Relaxed structures from a DFT study of the asymmetric 27.8° grain boundary (2 -8 7)/(-10 4 1) (Σ13) in bcc W

They can include metastable forms and reference structures, such as a clean host or a free molecule. Learned potentials proposed many of the starting structures, and made any amorphous part.

A form of the boundary (W225), relaxed in r2SCAN:
225
Lattice="9.507 0 -0.0085 3.169 11.4259 -0.0031 4.5028 1.1431 33.4793" pbc="T T T"
W 3.444 0.368 0.068
W 0.805 1.103 0.205
W 7.66 1.828 0.395
W 5.027 2.561 0.54
W 2.392 3.297 0.669
W 9.248 4.035 0.809
W 6.6 4.749 0.957
W 3.955 5.488 1.104
W 10.822 6.226 1.243
W 8.179 6.96 1.374
W 5.536 7.685 1.5
W 2.874 8.419 1.676
W 9.756 9.159 1.824
W 7.137 9.899 1.962
W 4.493 10.628 2.071
W 11.339 11.355 2.298
W 5.566 0.67 2.466
W 2.949 1.41 2.588
W 9.791 2.127 2.663
W 7.123 2.824 2.91
W 4.491 3.585 3.061
W 1.875 4.324 3.17
W 8.708 5.05 3.262
W 6.044 5.773 3.403
W 3.382 6.502 3.593
W 10.268 7.243 3.741
W 7.644 7.998 3.833
W 4.983 8.734 3.886
W 11.816 9.457 4.185
W 9.249 10.172 4.337
W 0.816 0.246 4.459
W 6.647 10.96 4.463
W 7.648 0.948 4.981
W 9.331 3.095 5.042
W 5.05 1.678 5.112
W 2.475 2.442 5.141
W 6.555 3.869 5.353
W 3.898 4.662 5.664
W 10.754 5.302 5.718
W 8.134 6.03 5.718
W 5.506 6.91 5.732
W 12.247 7.55 6.05
W 4.445 9.804 6.207
W 9.665 8.101 6.32
W 6.976 9.13 6.274
W 10.029 1.006 6.894
W 9.043 10.64 6.989
W 3.363 0.66 7.196
W 8.363 3.337 7.334
W 6.204 5.305 7.643
W 11.146 3.374 7.675
W 11.68 10.214 7.799
W 4.517 7.813 7.945
W 4.296 3.201 7.956
W 6.424 1.448 8.055
W 9.179 5.746 8.188
W 7.123 7.855 8.472
W 11.835 5.845 8.63
W 4.846 10.413 8.776
W 9.027 1.331 9.143
W 9.692 8.235 9.088
W 7.51 10.523 9.32
W 6.951 3.636 9.467
W 2.198 1.472 9.641
W 4.84 5.909 9.723
W 12.261 8.33 9.866
W 10.13 10.713 10.042
W 9.663 3.825 10.052
W 4.835 1.602 10.322
W 7.536 6.117 10.386
W 2.768 3.941 10.635
W 5.445 8.485 10.653
W 12.773 10.817 10.902
W 10.19 6.292 11.025
W 7.483 1.734 11.225
W 8.07 8.648 11.316
W 5.372 4.056 11.528
W 5.944 10.984 11.592
W 3.277 6.433 11.776
W 10.173 1.897 11.918
W 10.685 8.79 12.034
W 8.063 4.235 12.252
W 8.565 11.125 12.3
W 5.941 6.58 12.533
W 3.282 2.033 12.598
W 13.328 8.925 12.789
W 10.7 4.384 12.931
W 11.207 11.26 13.07
W 8.586 6.734 13.231
W 5.918 2.168 13.378
W 6.471 9.077 13.523
W 3.807 4.52 13.671
W 13.858 11.414 13.802
W 11.213 6.878 13.959
W 8.577 2.325 14.114
W 9.104 9.224 14.24
W 6.46 4.669 14.415
W 6.989 11.562 14.53
W 4.346 7.019 14.695
W 11.218 2.474 14.833
W 11.744 9.364 14.983
W 9.107 4.819 15.136
W 9.626 11.702 15.272
W 6.993 7.168 15.428
W 4.341 2.618 15.567
W 4.879 9.511 15.713
W 11.74 4.966 15.864
W 12.272 11.85 16.008
W 9.63 7.313 16.15
W 6.988 2.765 16.306
W 7.519 9.657 16.446
W 4.875 5.109 16.597
W 11.743 0.571 16.733
W 12.274 7.46 16.886
W 9.63 2.911 17.037
W 10.161 9.803 17.177
W 7.518 5.255 17.334
W 4.876 0.719 17.475
W 5.408 7.602 17.619
W 12.27 3.057 17.77
W 12.808 9.951 17.916
W 10.156 5.401 18.055
W 7.522 0.866 18.211
W 8.042 7.749 18.347
W 5.405 3.205 18.501
W 5.931 10.094 18.65
W 12.803 5.55 18.789
W 10.16 1.007 18.954
W 10.689 7.9 19.068
W 8.045 3.344 19.244
W 8.571 10.243 19.369
W 5.936 5.69 19.524
W 3.291 1.154 19.682
W 13.342 8.048 19.812
W 10.677 3.491 19.96
W 11.231 10.401 20.106
W 8.562 5.834 20.252
W 5.942 1.308 20.413
W 6.449 8.184 20.553
W 3.821 3.643 20.695
W 11.208 5.988 20.95
W 13.867 10.535 20.885
W 8.583 1.443 21.183
W 9.086 8.334 21.231
W 6.464 3.779 21.449
W 6.975 10.671 21.566
W 13.872 6.135 21.708
W 11.205 1.585 21.892
W 11.777 8.512 21.955
W 9.078 3.92 22.167
W 9.666 10.834 22.259
W 6.958 6.276 22.458
W 4.376 1.751 22.582
W 11.704 4.083 22.831
W 14.381 8.628 22.849
W 9.613 6.451 23.097
W 12.313 10.967 23.162
W 7.019 1.855 23.441
W 7.485 8.743 23.431
W 4.887 4.239 23.618
W 12.309 6.66 23.76
W 14.951 11.096 23.843
W 10.198 8.932 24.017
W 9.639 2.046 24.164
W 8.121 11.237 24.34
W 7.457 4.333 24.395
W 12.303 2.155 24.707
W 5.313 6.723 24.854
W 10.026 4.713 25.011
W 7.969 6.822 25.295
W 10.725 11.12 25.428
W 12.632 4.755 25.538
W 12.853 9.368 25.527
W 5.469 2.354 25.684
W 10.945 7.263 25.841
W 6.002 9.194 25.808
W 8.786 9.232 26.15
W 13.786 11.908 26.287
W 8.106 1.929 26.495
W 7.12 11.562 26.59
W 10.173 3.438 27.21
W 7.484 4.467 27.163
W 12.704 2.765 27.277
W 4.901 5.019 27.433
W 11.643 5.658 27.752
W 9.015 6.538 27.766
W 6.394 7.266 27.766
W 13.25 7.906 27.819
W 10.594 8.699 28.13
W 14.674 10.126 28.342
W 7.818 9.474 28.441
W 12.099 10.89 28.372
W 9.501 11.62 28.502
W 10.501 1.608 29.02
W 16.333 12.322 29.024
W 7.9 2.396 29.147
W 5.333 3.111 29.299
W 12.166 3.834 29.597
W 9.505 4.571 29.65
W 6.881 5.326 29.742
W 13.767 6.067 29.891
W 11.104 6.795 30.081
W 8.441 7.518 30.222
W 15.274 8.245 30.313
W 12.657 8.983 30.422
W 10.026 9.744 30.573
W 7.358 10.442 30.821
W 14.199 11.159 30.896
W 11.582 11.899 31.017
W 5.81 1.213 31.185
W 12.656 1.94 31.413
W 10.011 2.67 31.522
W 7.393 3.41 31.659
W 14.275 4.149 31.807
W 11.612 4.883 31.984
W 8.969 5.608 32.109
W 6.326 6.343 32.241
W 13.194 7.08 32.379
W 10.549 7.819 32.526
W 7.9 8.533 32.675
W 14.757 9.272 32.815
W 12.121 10.007 32.943
W 9.488 10.741 33.089
W 16.344 11.465 33.278
W 13.705 12.2 33.415

A form of the boundary (W212), relaxed in r2SCAN:
212
Lattice="9.507 0 -0.0023 3.169 11.4259 0.0028 0.7414 2.3358 31.5701" pbc="T T T"
W 8.194 0.369 0.088
W 5.561 1.104 0.24
W 2.91 1.832 0.364
W 9.776 2.556 0.527
W 7.144 3.296 0.69
W 4.499 4.032 0.823
W 1.851 4.761 0.956
W 8.711 5.477 1.09
W 6.068 6.221 1.242
W 3.426 6.958 1.384
W 10.292 7.689 1.523
W 7.645 8.416 1.64
W 4.991 9.15 1.811
W 11.884 9.894 1.975
W 9.254 10.635 2.119
W 6.598 11.36 2.23
W 0.78 0.66 2.448
W 7.686 1.402 2.625
W 5.059 2.145 2.746
W 2.388 2.852 2.822
W 9.234 3.566 3.05
W 6.606 4.323 3.199
W 3.982 5.055 3.318
W 10.814 5.783 3.404
W 8.155 6.51 3.542
W 5.498 7.237 3.721
W 2.878 7.971 3.885
W 9.766 8.731 3.966
W 7.095 9.468 4.036
W 4.437 10.185 4.337
W 11.386 10.908 4.512
W 2.931 0.972 4.645
W 8.76 11.689 4.608
W 9.756 1.662 5.136
W 7.159 2.426 5.242
W 1.922 3.828 5.194
W 4.578 3.187 5.275
W 8.663 4.607 5.495
W 6.011 5.394 5.808
W 3.354 6.036 5.852
W 10.244 6.782 5.854
W 7.609 7.643 5.868
W 4.871 8.247 6.195
W 9.119 9.82 6.376
W 6.583 10.526 6.392
W 11.803 8.848 6.451
W 2.622 1.799 7.061
W 4.052 11.092 7.123
W 10.934 11.524 7.11
W 5.369 1.371 7.279
W 10.488 4.149 7.489
W 3.741 4.161 7.818
W 8.302 6.07 7.793
W 6.637 8.592 8.105
W 8.462 2.301 8.215
W 6.388 4.031 8.157
W 11.294 6.548 8.331
W 9.229 8.642 8.613
W 4.43 6.661 8.741
W 6.881 11.247 8.926
W 11.8 9.083 9.198
W 1.581 2.125 9.287
W 9.582 11.347 9.484
W 9.058 4.449 9.63
W 4.283 2.286 9.788
W 6.939 6.705 9.865
W 4.853 9.16 9.997
W 2.258 4.637 10.199
W 12.232 11.53 10.152
W 6.928 2.418 10.483
W 9.64 6.933 10.529
W 4.861 4.756 10.779
W 7.536 9.305 10.793
W 5.354 11.637 11.056
W 2.78 7.119 11.154
W 9.576 2.551 11.38
W 10.167 9.471 11.445
W 7.467 4.873 11.681
W 8.037 11.804 11.74
W 5.369 7.256 11.904
W 2.759 2.719 12.059
W 3.274 9.612 12.159
W 10.161 5.054 12.401
W 10.662 11.941 12.44
W 8.036 7.4 12.671
W 5.375 2.853 12.753
W 5.916 9.745 12.932
W 3.289 5.207 13.072
W 3.794 12.081 13.219
W 10.682 7.557 13.368
W 8.011 2.988 13.523
W 8.568 9.899 13.667
W 5.902 5.341 13.815
W 6.445 12.234 13.948
W 3.798 7.699 14.09
W 1.165 3.147 14.265
W 11.197 10.044 14.371
W 8.554 5.489 14.558
W 9.082 12.383 14.675
W 6.442 7.838 14.83
W 3.8 3.294 14.973
W 4.329 10.184 15.121
W 1.692 5.639 15.283
W 11.717 12.524 15.416
W 9.089 7.987 15.566
W 6.432 3.44 15.716
W 6.978 10.332 15.854
W 4.32 5.785 16.003
W 1.693 1.248 16.154
W 11.717 8.133 16.286
W 9.08 3.588 16.448
W 9.609 10.477 16.596
W 6.968 5.933 16.74
W 4.328 1.389 16.895
W 4.856 8.282 17.012
W 2.212 3.727 17.198
W 12.244 10.624 17.305
W 9.611 6.072 17.479
W 6.965 1.537 17.621
W 7.508 8.43 17.755
W 4.842 3.873 17.903
W 5.399 10.784 18.046
W 2.728 6.214 18.201
W 9.616 1.69 18.351
W 10.121 8.564 18.498
W 7.494 4.026 18.638
W 8.035 10.919 18.817
W 5.373 6.371 18.898
W 2.747 1.831 19.129
W 3.248 8.717 19.169
W 10.136 4.159 19.411
W 10.651 11.053 19.51
W 8.041 6.516 19.666
W 5.373 1.968 19.829
W 5.943 8.899 19.889
W 3.243 4.301 20.125
W 3.833 11.221 20.189
W 10.629 6.653 20.415
W 8.056 2.134 20.514
W 5.873 4.467 20.776
W 8.549 9.016 20.791
W 3.769 6.838 21.041
W 6.482 11.353 21.087
W 1.177 2.242 21.418
W 11.152 9.134 21.371
W 8.557 4.611 21.572
W 6.47 7.067 21.705
W 9.127 11.486 21.782
W 4.352 9.323 21.94
W 3.828 2.424 22.086
W 11.829 11.646 22.283
W 1.61 4.688 22.372
W 6.529 2.525 22.644
W 8.979 7.111 22.828
W 4.181 5.129 22.957
W 2.116 7.223 23.239
W 7.021 9.741 23.412
W 4.948 11.471 23.354
W 6.772 5.18 23.465
W 5.108 7.702 23.776
W 9.669 9.611 23.751
W 2.922 9.622 24.081
W 8.041 12.401 24.291
W 9.358 2.68 24.447
W 2.476 2.247 24.459
W 10.788 11.972 24.508
W 1.607 4.924 25.118
W 6.827 3.245 25.178
W 4.29 3.952 25.193
W 8.539 5.525 25.374
W 5.8 6.129 25.701
W 3.166 6.99 25.716
W 10.055 7.735 25.718
W 7.399 8.377 25.762
W 4.746 9.164 26.075
W 8.831 10.585 26.294
W 6.251 11.345 26.327
W 11.488 9.944 26.376
W 3.654 12.109 26.434
W 10.479 12.8 26.925
W 4.65 2.083 26.962
W 2.024 2.863 27.058
W 8.973 3.587 27.232
W 6.315 4.303 27.534
W 3.643 5.041 27.603
W 10.531 5.8 27.684
W 7.911 6.534 27.849
W 5.255 7.262 28.027
W 2.595 7.989 28.165
W 9.428 8.716 28.252
W 6.803 9.448 28.371
W 4.175 10.206 28.52
W 11.022 10.92 28.748
W 8.35 11.626 28.824
W 5.724 12.369 28.944
W 12.629 13.111 29.121
W 6.811 2.412 29.34
W 4.156 3.137 29.45
W 1.526 3.878 29.595
W 8.419 4.622 29.758
W 5.765 5.355 29.929
W 3.118 6.082 30.046
W 9.983 6.814 30.186
W 7.342 7.55 30.328
W 4.699 8.295 30.479
W 11.559 9.01 30.613
W 8.91 9.74 30.746
W 6.266 10.476 30.879
W 3.634 11.215 31.043
W 10.5 11.94 31.205
W 7.849 12.667 31.33
W 5.216 13.402 31.482
